Relaxed structures from a DFT study of cyclo[C(CH2CH3)(SiCl2)CHCHCHCH] adsorbed on Si-terminated CoSi2(111)

They can include metastable forms and reference structures, such as a clean host or a free molecule. Learned potentials proposed many of the starting structures, and made any amorphous part.

A slab (C7Cl2Co48H9Si97), relaxed in rev-vdW-DF2 with the first 72 atoms held:
163
Lattice="13.1029 0 0 -6.5515 11.3475 0 0 0 30" pbc="T T F"
Si 4.368 0 6
Si 10.919 0 6
Si 1.092 1.891 6
Si 7.643 1.891 6
Si -2.184 3.783 6
Si 4.368 3.783 6
Si 1.092 5.674 6
Si 7.643 5.674 6
Si -2.184 7.565 6
Si 4.368 7.565 6
Si -5.46 9.456 6
Si 1.092 9.456 6
Co 2.184 0 6.772
Co 8.735 0 6.772
Co -1.092 1.891 6.772
Co 5.46 1.891 6.772
Co 2.184 3.783 6.772
Co 8.735 3.783 6.772
Co -1.092 5.674 6.772
Co 5.459 5.674 6.772
Co -4.368 7.565 6.772
Co 2.184 7.565 6.772
Co -1.092 9.456 6.772
Co 5.459 9.456 6.772
Si 0 0 7.544
Si 6.551 0 7.544
Si 3.276 1.891 7.544
Si 9.827 1.891 7.544
Si 0 3.783 7.544
Si 6.551 3.783 7.544
Si -3.276 5.674 7.544
Si 3.276 5.674 7.544
Si 0 7.565 7.544
Si 6.551 7.565 7.544
Si -3.276 9.456 7.544
Si 3.276 9.456 7.544
Si 2.184 0 9.088
Si 8.735 0 9.088
Si -1.092 1.891 9.088
Si 5.46 1.891 9.088
Si 2.184 3.783 9.088
Si 8.735 3.783 9.088
Si -1.092 5.674 9.088
Si 5.459 5.674 9.088
Si -4.368 7.565 9.088
Si 2.184 7.565 9.088
Si -1.092 9.456 9.088
Si 5.459 9.456 9.088
Co 0 0 9.861
Co 6.551 0 9.861
Co 3.276 1.891 9.861
Co 9.827 1.891 9.861
Co 0 3.783 9.861
Co 6.551 3.783 9.861
Co -3.276 5.674 9.861
Co 3.276 5.674 9.861
Co 0 7.565 9.861
Co 6.551 7.565 9.861
Co -3.276 9.456 9.861
Co 3.276 9.456 9.861
Si 4.368 0 10.633
Si 10.919 0 10.633
Si 1.092 1.891 10.633
Si 7.643 1.891 10.633
Si -2.184 3.783 10.633
Si 4.368 3.783 10.633
Si 1.092 5.674 10.633
Si 7.643 5.674 10.633
Si -2.184 7.565 10.633
Si 4.368 7.565 10.633
Si -5.46 9.456 10.633
Si 1.092 9.456 10.633
Si 3.269 1.902 12.179
Si 9.832 1.88 12.178
Si -0.005 3.792 12.186
Si 6.558 3.775 12.187
Si 3.28 5.692 12.185
Si 9.831 5.654 12.187
Si 0.005 7.571 12.186
Si 6.546 7.554 12.188
Si -3.284 9.444 12.181
Si 3.278 9.462 12.178
Si 0.009 11.346 12.178
Si 6.526 11.345 12.184
Co 4.368 -0.001 12.901
Co 1.079 1.899 12.933
Co 7.654 1.883 12.944
Co 4.366 3.796 12.928
Co 1.096 5.687 12.94
Co 7.646 5.659 12.939
Co -2.187 7.551 12.927
Co 7.628 9.448 12.937
Co 1.101 9.46 12.946
Co 10.921 3.766 12.959
Co 4.368 7.58 12.963
Co 4.348 11.345 12.991
Si 2.178 0 13.659
Si 5.457 1.892 13.684
Si 12.009 1.89 13.746
Si 2.187 3.802 13.711
Si 8.747 3.763 13.727
Si -1.089 5.668 13.723
Si 5.464 5.679 13.726
Si 8.736 7.544 13.711
Si 2.195 7.583 13.733
Si -1.097 9.453 13.685
Si 5.457 9.457 13.752
Si 2.166 11.346 13.773
Si 1.147 1.941 15.221
Si 4.367 3.803 15.238
Si -2.184 7.543 15.239
Si -5.404 9.401 15.223
Si -2.212 11.346 15.19
Si 7.615 1.89 15.254
Si -2.148 3.741 15.292
Si 7.668 5.629 15.253
Si 1.117 5.716 15.253
Si 4.403 7.604 15.294
Si 1.063 9.456 15.255
Si 4.281 11.345 15.287
Co -4.364 11.343 15.946
Co 5.425 1.902 15.972
Co 8.768 3.724 16.036
Co 2.202 3.814 16.023
Co -1.079 5.676 16.025
Co 5.471 5.667 16.029
Co 8.754 7.527 16.024
Co 2.217 7.62 16.041
Co -1.126 9.441 15.974
Co -1.023 1.875 16.078
Co 5.529 9.467 16.089
Co 2.059 11.345 16.166
Si 0.064 -0.001 16.488
Si -0.148 11.345 16.623
Si 3.261 1.88 16.684
Si 0.044 3.827 16.68
Si 6.564 3.768 16.688
Si 9.841 5.639 16.712
Si 3.285 5.701 16.717
Si 6.597 7.515 16.683
Si 0.012 7.577 16.69
Si -3.289 9.463 16.685
Si 9.845 1.845 16.835
Si 3.289 9.499 16.837
C 12.211 0.793 18.062
C 5.658 10.545 18.063
Si 8.341 0 18.486
C 10.795 1.235 18.479
C 4.243 10.107 18.482
H -0.101 1.197 18.712
H 6.45 10.141 18.71
C 3.575 11.346 19.139
H 10.849 2.09 19.173
H 4.294 9.253 19.177
Cl 7.439 1.657 19.447
Cl 0.885 9.694 19.448
C 10.235 0.001 20.676
H 12.227 0.886 20.927
H 5.671 10.452 20.932
H 9.697 0.885 21.055
H 3.139 10.469 21.059
C 5.106 11.345 21.24
H 11.626 0 22.339

A slab (C7Cl2Co48H9Si97), relaxed in rev-vdW-DF2 with the first 72 atoms held:
163
Lattice="13.1029 0 0 -6.5515 11.3475 0 0 0 30" pbc="T T F"
Si 4.368 0 6
Si 10.919 0 6
Si 1.092 1.891 6
Si 7.643 1.891 6
Si -2.184 3.783 6
Si 4.368 3.783 6
Si 1.092 5.674 6
Si 7.643 5.674 6
Si -2.184 7.565 6
Si 4.368 7.565 6
Si -5.46 9.456 6
Si 1.092 9.456 6
Co 2.184 0 6.772
Co 8.735 0 6.772
Co -1.092 1.891 6.772
Co 5.46 1.891 6.772
Co 2.184 3.783 6.772
Co 8.735 3.783 6.772
Co -1.092 5.674 6.772
Co 5.459 5.674 6.772
Co -4.368 7.565 6.772
Co 2.184 7.565 6.772
Co -1.092 9.456 6.772
Co 5.459 9.456 6.772
Si 0 0 7.544
Si 6.551 0 7.544
Si 3.276 1.891 7.544
Si 9.827 1.891 7.544
Si 0 3.783 7.544
Si 6.551 3.783 7.544
Si -3.276 5.674 7.544
Si 3.276 5.674 7.544
Si 0 7.565 7.544
Si 6.551 7.565 7.544
Si -3.276 9.456 7.544
Si 3.276 9.456 7.544
Si 2.184 0 9.088
Si 8.735 0 9.088
Si -1.092 1.891 9.088
Si 5.46 1.891 9.088
Si 2.184 3.783 9.088
Si 8.735 3.783 9.088
Si -1.092 5.674 9.088
Si 5.459 5.674 9.088
Si -4.368 7.565 9.088
Si 2.184 7.565 9.088
Si -1.092 9.456 9.088
Si 5.459 9.456 9.088
Co 0 0 9.861
Co 6.551 0 9.861
Co 3.276 1.891 9.861
Co 9.827 1.891 9.861
Co 0 3.783 9.861
Co 6.551 3.783 9.861
Co -3.276 5.674 9.861
Co 3.276 5.674 9.861
Co 0 7.565 9.861
Co 6.551 7.565 9.861
Co -3.276 9.456 9.861
Co 3.276 9.456 9.861
Si 4.368 0 10.633
Si 10.919 0 10.633
Si 1.092 1.891 10.633
Si 7.643 1.891 10.633
Si -2.184 3.783 10.633
Si 4.368 3.783 10.633
Si 1.092 5.674 10.633
Si 7.643 5.674 10.633
Si -2.184 7.565 10.633
Si 4.368 7.565 10.633
Si -5.46 9.456 10.633
Si 1.092 9.456 10.633
Si 3.282 1.87 12.188
Si 9.825 1.889 12.182
Si 0.001 3.775 12.18
Si 6.561 3.775 12.185
Si -3.265 5.693 12.187
Si 3.273 5.67 12.179
Si 0.008 7.583 12.187
Si 6.546 7.558 12.181
Si -3.279 9.452 12.184
Si 3.253 9.461 12.188
Si 0.005 11.341 12.176
Si 6.537 11.343 12.185
Co 10.907 0.003 12.949
Co 1.091 1.883 12.931
Co -2.184 3.783 12.923
Co 4.367 3.78 12.925
Co 1.09 5.67 12.915
Co 7.65 5.674 12.934
Co 4.36 7.561 12.921
Co 7.634 9.448 12.924
Co 7.651 1.88 12.955
Co -2.168 7.592 12.959
Co 1.076 9.472 12.998
Co -2.171 11.316 12.967
Si -1.093 1.893 13.72
Si 5.461 1.886 13.671
Si 2.183 3.774 13.703
Si 8.741 3.788 13.711
Si -1.087 5.682 13.697
Si 5.464 5.669 13.705
Si -4.365 7.57 13.722
Si 2.177 7.563 13.702
Si 5.443 9.45 13.702
Si -4.375 11.336 13.695
Si 8.736 0.003 13.767
Si -1.085 9.459 13.822
Si 1.082 1.891 15.245
Si -2.164 3.802 15.22
Si 4.351 3.806 15.236
Si 1.099 5.646 15.214
Si 7.644 5.682 15.249
Si 4.372 7.535 15.221
Si 7.61 9.447 15.229
Si 10.928 0.004 15.26
Si 7.648 1.891 15.269
Si -2.173 7.576 15.277
Si 1.089 9.509 15.332
Si -2.19 11.322 15.291
Co 5.437 1.91 15.937
Co -1.092 1.894 16.035
Co 2.176 3.777 16.013
Co 8.749 3.791 16.013
Co -1.087 5.672 15.989
Co 5.459 5.676 16.015
Co 2.17 7.545 15.986
Co -4.369 7.571 16.029
Co 5.437 9.443 16.005
Co -4.385 11.333 15.983
Co 8.79 0.041 16.157
Co -1.086 9.45 16.281
Si 3.283 9.372 16.642
Si 3.266 1.888 16.657
Si 9.861 1.958 16.676
Si -0.004 3.795 16.715
Si 6.554 3.79 16.66
Si -3.265 5.682 16.698
Si 3.269 5.672 16.704
Si 0.031 7.495 16.679
Si 6.545 7.567 16.717
Si -3.34 9.454 16.694
Si 6.546 11.331 16.693
Si 6.508 0.094 16.754
C 8.714 0.413 18.265
C 7.199 0.321 18.549
Si -1.032 9.427 18.558
H 9.177 1.3 18.747
C 2.726 10.491 18.796
H 3.802 10.333 18.911
H 6.771 1.223 19.008
C 1.757 9.691 19.332
Cl -2.76 10.402 19.406
C 0.431 10.391 19.404
Cl -1.111 7.577 19.601
H 1.927 8.7 19.757
C 0.112 10.703 20.898
H -0.848 11.238 20.938
H 7.894 1.153 21.112
H -0.037 9.747 21.429
C 7.734 0.185 21.61
H 2.149 11.011 21.656
H 7.416 0.398 22.641

A slab (C7Cl2Co48H9Si97), relaxed in rev-vdW-DF2 with the first 72 atoms held:
163
Lattice="13.1029 0 0 -6.5515 11.3475 0 0 0 30" pbc="T T F"
Si 4.368 0 6
Si 10.919 0 6
Si 1.092 1.891 6
Si 7.643 1.891 6
Si -2.184 3.783 6
Si 4.368 3.783 6
Si 1.092 5.674 6
Si 7.643 5.674 6
Si -2.184 7.565 6
Si 4.368 7.565 6
Si -5.46 9.456 6
Si 1.092 9.456 6
Co 2.184 0 6.772
Co 8.735 0 6.772
Co -1.092 1.891 6.772
Co 5.46 1.891 6.772
Co 2.184 3.783 6.772
Co 8.735 3.783 6.772
Co -1.092 5.674 6.772
Co 5.459 5.674 6.772
Co -4.368 7.565 6.772
Co 2.184 7.565 6.772
Co -1.092 9.456 6.772
Co 5.459 9.456 6.772
Si 0 0 7.544
Si 6.551 0 7.544
Si 3.276 1.891 7.544
Si 9.827 1.891 7.544
Si 0 3.783 7.544
Si 6.551 3.783 7.544
Si -3.276 5.674 7.544
Si 3.276 5.674 7.544
Si 0 7.565 7.544
Si 6.551 7.565 7.544
Si -3.276 9.456 7.544
Si 3.276 9.456 7.544
Si 2.184 0 9.088
Si 8.735 0 9.088
Si -1.092 1.891 9.088
Si 5.46 1.891 9.088
Si 2.184 3.783 9.088
Si 8.735 3.783 9.088
Si -1.092 5.674 9.088
Si 5.459 5.674 9.088
Si -4.368 7.565 9.088
Si 2.184 7.565 9.088
Si -1.092 9.456 9.088
Si 5.459 9.456 9.088
Co 0 0 9.861
Co 6.551 0 9.861
Co 3.276 1.891 9.861
Co 9.827 1.891 9.861
Co 0 3.783 9.861
Co 6.551 3.783 9.861
Co -3.276 5.674 9.861
Co 3.276 5.674 9.861
Co 0 7.565 9.861
Co 6.551 7.565 9.861
Co -3.276 9.456 9.861
Co 3.276 9.456 9.861
Si 4.368 0 10.633
Si 10.919 0 10.633
Si 1.092 1.891 10.633
Si 7.643 1.891 10.633
Si -2.184 3.783 10.633
Si 4.368 3.783 10.633
Si 1.092 5.674 10.633
Si 7.643 5.674 10.633
Si -2.184 7.565 10.633
Si 4.368 7.565 10.633
Si -5.46 9.456 10.633
Si 1.092 9.456 10.633
Si 3.283 1.883 12.18
Si 9.844 1.923 12.184
Si 0.008 3.804 12.184
Si 6.549 3.783 12.179
Si 3.249 5.677 12.189
Si 9.818 5.677 12.177
Si -0.001 7.565 12.176
Si 6.525 7.565 12.186
Si -3.266 9.43 12.19
Si 3.28 9.461 12.18
Si -6.543 11.345 12.179
Si 0.011 11.34 12.186
Co 10.929 0.012 12.916
Co 1.096 1.894 12.919
Co 7.651 1.899 12.924
Co 4.365 3.781 12.919
Co 7.633 5.676 12.927
Co 1.107 9.441 12.945
Co 7.643 9.449 12.927
Co -2.178 11.335 12.926
Co -2.168 3.825 12.97
Co 1.068 5.7 13.004
Co -2.171 7.53 12.969
Co 4.335 7.566 12.958
Si 8.747 0.01 13.691
Si -1.082 1.907 13.696
Si 5.464 1.886 13.706
Si 2.184 3.786 13.693
Si 8.733 3.79 13.715
Si 5.441 5.673 13.701
Si 8.724 7.562 13.71
Si -1.086 9.446 13.706
Si 5.455 9.457 13.712
Si -4.36 11.335 13.706
Si -1.087 5.677 13.834
Si 2.177 7.571 13.8
Si 4.371 0 15.24
Si 10.937 0.018 15.215
Si 1.121 1.85 15.213
Si 7.645 1.899 15.236
Si 4.382 3.76 15.223
Si 7.611 5.673 15.225
Si 1.113 9.481 15.247
Si 7.638 9.463 15.24
Si -2.183 3.802 15.276
Si 1.094 5.693 15.323
Si -2.194 7.541 15.273
Si 4.339 7.568 15.278
Co 8.75 0.011 15.978
Co -1.078 1.896 15.989
Co 5.468 1.885 16.014
Co 2.192 3.771 15.975
Co 8.734 3.777 16.019
Co 5.444 5.673 16.001
Co 8.723 7.577 16.014
Co -1.088 9.444 15.998
Co 5.455 9.459 16.014
Co -4.359 11.338 16.019
Co -1.07 5.653 16.338
Co 2.153 7.588 16.262
Si 0.045 3.69 16.635
Si 0.001 0.004 16.706
Si 3.283 1.89 16.702
Si 9.841 1.883 16.691
Si 6.544 3.788 16.708
Si 3.3 5.624 16.677
Si 9.692 5.684 16.666
Si -0.059 7.632 16.704
Si 6.54 7.563 16.692
Si -3.269 9.459 16.698
Si 3.315 9.522 16.68
Si 0.004 11.344 16.678
C -0.927 4.901 18.326
C -0.714 6.387 18.374
H -1.923 4.477 18.509
Si 1.997 7.671 18.522
H -1.601 6.96 18.679
C 0.178 4.29 19.102
H 0.255 3.219 19.298
C 0.521 6.62 19.311
Cl 1.746 9.609 19.378
C 1.005 5.238 19.595
Cl 3.694 7.05 19.634
H 1.891 5.042 20.199
H -0.402 8.284 20.354
C 0.025 7.306 20.624
H -1.902 6.273 20.85
H 0.907 7.516 21.252
C -0.993 6.497 21.429
H -0.575 5.543 21.78
H -1.303 7.074 22.312

A slab (C7Cl2Co48H9Si97), relaxed in rev-vdW-DF2 with the first 72 atoms held:
163
Lattice="13.1029 0 0 -6.5515 11.3475 0 0 0 30" pbc="T T F"
Si 4.368 0 6
Si 10.919 0 6
Si 1.092 1.891 6
Si 7.643 1.891 6
Si -2.184 3.783 6
Si 4.368 3.783 6
Si 1.092 5.674 6
Si 7.643 5.674 6
Si -2.184 7.565 6
Si 4.368 7.565 6
Si -5.46 9.456 6
Si 1.092 9.456 6
Co 2.184 0 6.772
Co 8.735 0 6.772
Co -1.092 1.891 6.772
Co 5.46 1.891 6.772
Co 2.184 3.783 6.772
Co 8.735 3.783 6.772
Co -1.092 5.674 6.772
Co 5.459 5.674 6.772
Co -4.368 7.565 6.772
Co 2.184 7.565 6.772
Co -1.092 9.456 6.772
Co 5.459 9.456 6.772
Si 0 0 7.544
Si 6.551 0 7.544
Si 3.276 1.891 7.544
Si 9.827 1.891 7.544
Si 0 3.783 7.544
Si 6.551 3.783 7.544
Si -3.276 5.674 7.544
Si 3.276 5.674 7.544
Si 0 7.565 7.544
Si 6.551 7.565 7.544
Si -3.276 9.456 7.544
Si 3.276 9.456 7.544
Si 2.184 0 9.088
Si 8.735 0 9.088
Si -1.092 1.891 9.088
Si 5.46 1.891 9.088
Si 2.184 3.783 9.088
Si 8.735 3.783 9.088
Si -1.092 5.674 9.088
Si 5.459 5.674 9.088
Si -4.368 7.565 9.088
Si 2.184 7.565 9.088
Si -1.092 9.456 9.088
Si 5.459 9.456 9.088
Co 0 0 9.861
Co 6.551 0 9.861
Co 3.276 1.891 9.861
Co 9.827 1.891 9.861
Co 0 3.783 9.861
Co 6.551 3.783 9.861
Co -3.276 5.674 9.861
Co 3.276 5.674 9.861
Co 0 7.565 9.861
Co 6.551 7.565 9.861
Co -3.276 9.456 9.861
Co 3.276 9.456 9.861
Si 4.368 0 10.633
Si 10.919 0 10.633
Si 1.092 1.891 10.633
Si 7.643 1.891 10.633
Si -2.184 3.783 10.633
Si 4.368 3.783 10.633
Si 1.092 5.674 10.633
Si 7.643 5.674 10.633
Si -2.184 7.565 10.633
Si 4.368 7.565 10.633
Si -5.46 9.456 10.633
Si 1.092 9.456 10.633
Si 0.008 0.002 12.182
Si 3.285 1.908 12.188
Si 9.831 1.888 12.18
Si -0.001 3.772 12.18
Si 6.545 3.793 12.185
Si 3.285 5.669 12.172
Si 9.809 5.673 12.19
Si -0.004 7.557 12.184
Si 6.55 7.555 12.172
Si 3.294 9.425 12.173
Si -3.268 9.453 12.18
Si 0 11.341 12.18
Co 1.098 1.893 12.943
Co 7.642 1.893 12.903
Co 10.919 3.779 12.93
Co 1.09 5.656 12.929
Co -2.187 7.562 12.941
Co 1.096 9.448 12.94
Co -5.445 9.452 12.931
Co -2.181 11.346 12.931
Co 4.372 11.342 12.939
Co 4.378 3.802 12.976
Co 7.622 5.676 12.974
Co 4.391 7.525 13.02
Si 2.19 0.007 13.711
Si -1.084 1.896 13.716
Si 5.462 1.891 13.703
Si 2.192 3.792 13.728
Si 8.734 3.781 13.7
Si -1.1 5.673 13.708
Si 2.182 7.547 13.652
Si 8.723 7.565 13.724
Si -1.099 9.452 13.714
Si 5.474 9.451 13.651
Si 2.187 11.343 13.669
Si 5.47 5.657 13.845
Si 7.661 1.862 15.181
Si -2.169 3.791 15.239
Si 1.057 5.671 15.24
Si -5.436 9.487 15.243
Si -2.197 11.343 15.24
Si 10.917 0.046 15.254
Si 1.109 1.932 15.258
Si 4.369 3.796 15.302
Si 7.633 5.681 15.302
Si -2.224 7.573 15.257
Si 1.053 9.483 15.254
Si 4.413 7.49 15.368
Co 2.142 7.578 15.896
Co 5.473 9.499 15.896
Co 2.189 0.03 16.019
Co 8.723 0.021 15.958
Co -1.079 1.92 16.028
Co 5.452 1.859 15.995
Co 2.199 3.833 16.037
Co 8.768 3.772 15.992
Co -1.118 5.684 16.016
Co 8.686 7.576 16.031
Co -1.123 9.461 16.027
Co 5.527 5.558 16.291
Si 0.006 0.019 16.641
Si 6.656 3.603 16.596
Si -0.017 7.573 16.637
Si 3.27 9.471 16.564
Si 3.275 1.915 16.701
Si 9.827 1.882 16.689
Si 0.013 3.815 16.713
Si 9.809 5.687 16.695
Si -3.311 9.463 16.71
Si 0.009 11.345 16.69
Si 3.191 5.777 16.818
Si 6.51 7.691 16.817
C 4.955 5.138 18.354
C 6.175 5.839 18.352
H 4.865 4.056 18.488
H 7.154 5.371 18.487
C 3.801 6.055 18.653
C 5.966 7.299 18.651
Si 3.561 8.979 18.808
C 4.496 7.352 19.181
H 3.064 5.657 19.367
H 6.681 7.731 19.366
Cl 1.704 8.866 19.757
Cl 4.596 10.527 19.755
C 4.554 7.252 20.744
H 4.775 5.083 21.039
H 6.318 5.97 21.035
H 3.52 7.28 21.125
H 5.051 8.16 21.123
C 5.26 6.026 21.329
H 5.228 6.086 22.427
